Relaxed surfaces of ZrCaP2 (I41/amd)

Miller indices refer to the conventional cell with roughly a = 5.5 Å, c = 11.3 Å. A slab's termination, or an adsorbate's site, needn't be the most stable one. Unless it was free, the lattice is the bulk crystal's, which may come from another functional.

A (100) slab (8 Ca, 16 P and 8 Zr atoms), relaxed in r2SCAN:
32
Lattice="5.5011 0 0 0 11.1256 0 0 0 23.2717" pbc="T T F"
Ca 0 5.514 7.349
Ca 2.751 8.393 7.349
P 2.751 0.16 7.418
P 0 2.621 7.418
P 2.751 5.352 7.512
P 0 8.555 7.512
Zr 0 0.047 7.807
Zr 2.751 2.734 7.807
Zr 2.751 5.61 10.121
Zr 0 8.297 10.121
P 0 5.697 10.184
P 2.751 8.21 10.184
Ca 0 2.806 10.298
P 2.751 2.918 10.327
P 0 10.989 10.327
Ca 2.751 11.101 10.298
P 2.751 5.426 12.944
P 0 8.481 12.944
Ca 0 5.538 12.974
Ca 2.751 8.369 12.974
P 2.751 0.135 13.088
P 0 2.647 13.088
Zr 0 0.047 13.151
Zr 2.751 2.734 13.151
Zr 2.751 5.61 15.465
Zr 0 8.297 15.465
P 2.751 2.992 15.76
P 0 10.915 15.76
Ca 0 2.83 15.922
P 0 5.723 15.854
P 2.751 8.184 15.854
Ca 2.751 11.077 15.922

A (001) slab (6 Ca, 12 P and 6 Zr atoms), relaxed in r2SCAN:
24
Lattice="5.5011 0 0 0 5.5011 0 0 0 29.2026" pbc="T T F"
P 0 0 7.442
Ca 2.751 0 7.602
Zr 0 2.751 7.826
P 2.751 2.751 7.778
P 0 2.751 10.318
Ca 0 0 10.415
Zr 2.751 2.751 10.424
P 2.751 0 10.566
P 2.751 2.751 13.057
Zr 2.751 0 13.193
Ca 0 2.751 13.241
P 0 0 13.344
P 2.751 0 15.858
Zr 0 0 16.009
Ca 2.751 2.751 15.961
P 0 2.751 16.146
P 0 0 18.636
Ca 2.751 0 18.788
Zr 0 2.751 18.779
P 2.751 2.751 18.885
P 0 2.751 21.424
Zr 2.751 2.751 21.376
Ca 0 0 21.601
P 2.751 0 21.76

A (301) slab (12 Ca, 24 P and 12 Zr atoms), relaxed in r2SCAN:
48
Lattice="5.5011 0 0 -2.7506 16.9136 0 0 0 25.4235" pbc="T T F"
Ca 2.751 8.494 7.37
P 0 8.526 7.524
P 2.751 11.212 7.904
Zr 0 11.009 8.288
P 0 13.612 8.308
Zr 2.751 13.663 8.717
Ca 0 16.447 8.71
P 2.751 16.276 8.849
Ca 0 2.311 9.183
P 2.751 2.455 9.358
P 0 5.111 9.691
Zr 0 7.681 9.972
Zr 2.751 4.933 10.081
P 2.751 7.576 10.05
P 0 10.357 10.726
Ca 2.751 10.462 10.689
Ca 0 13.287 11.17
P 2.751 13.397 11.224
Zr 2.751 16.085 11.472
P 0 16.159 11.531
Zr 2.751 1.803 11.932
P 0 1.724 11.962
P 2.751 4.444 12.535
Ca 0 4.568 12.523
Ca 2.751 7.364 12.9
P 0 7.488 12.888
Zr 0 10.129 13.491
P 2.751 10.208 13.461
P 0 12.688 13.892
Zr 2.751 12.761 13.951
P 2.751 15.449 14.199
Ca 0 15.56 14.254
Ca 0 1.47 14.734
P 2.751 1.575 14.697
Zr 0 6.999 15.343
P 0 4.357 15.373
Zr 2.751 4.252 15.452
P 2.751 6.821 15.732
P 0 9.477 16.065
Ca 2.751 9.622 16.241
P 2.751 12.571 16.574
Ca 0 12.399 16.713
Zr 2.751 15.183 16.706
Zr 2.751 0.923 17.136
P 0 15.234 17.115
P 0 0.72 17.519
P 2.751 3.407 17.9
Ca 0 3.439 18.054

A (101) slab (6 Ca, 12 P and 6 Zr atoms), relaxed in r2SCAN:
24
Lattice="5.5011 0 0 -2.7506 6.2057 0 0 0 28.5809" pbc="T T F"
Ca 0 1.438 7.443
P 2.751 1.461 7.607
P 0 3.896 8.684
Zr 2.751 3.587 9.024
Zr 2.751 -0.001 9.802
P 2.751 6.113 9.79
P 2.751 2.379 11.207
Ca 0 2.521 11.19
Ca 2.751 5.076 12.414
P 0 5.167 12.49
P 0 1.448 13.739
Zr 2.751 1.289 13.752
P 2.751 3.703 14.842
Zr 0 3.863 14.829
P 0 6.19 16.091
Ca 0 0.075 16.167
Ca 2.751 2.63 17.391
P 0 2.772 17.374
Zr 0 5.152 18.779
P 2.751 5.245 18.791
Zr 0 1.565 19.557
P 2.751 1.255 19.897
P 0 3.69 20.974
Ca 2.751 3.714 21.138
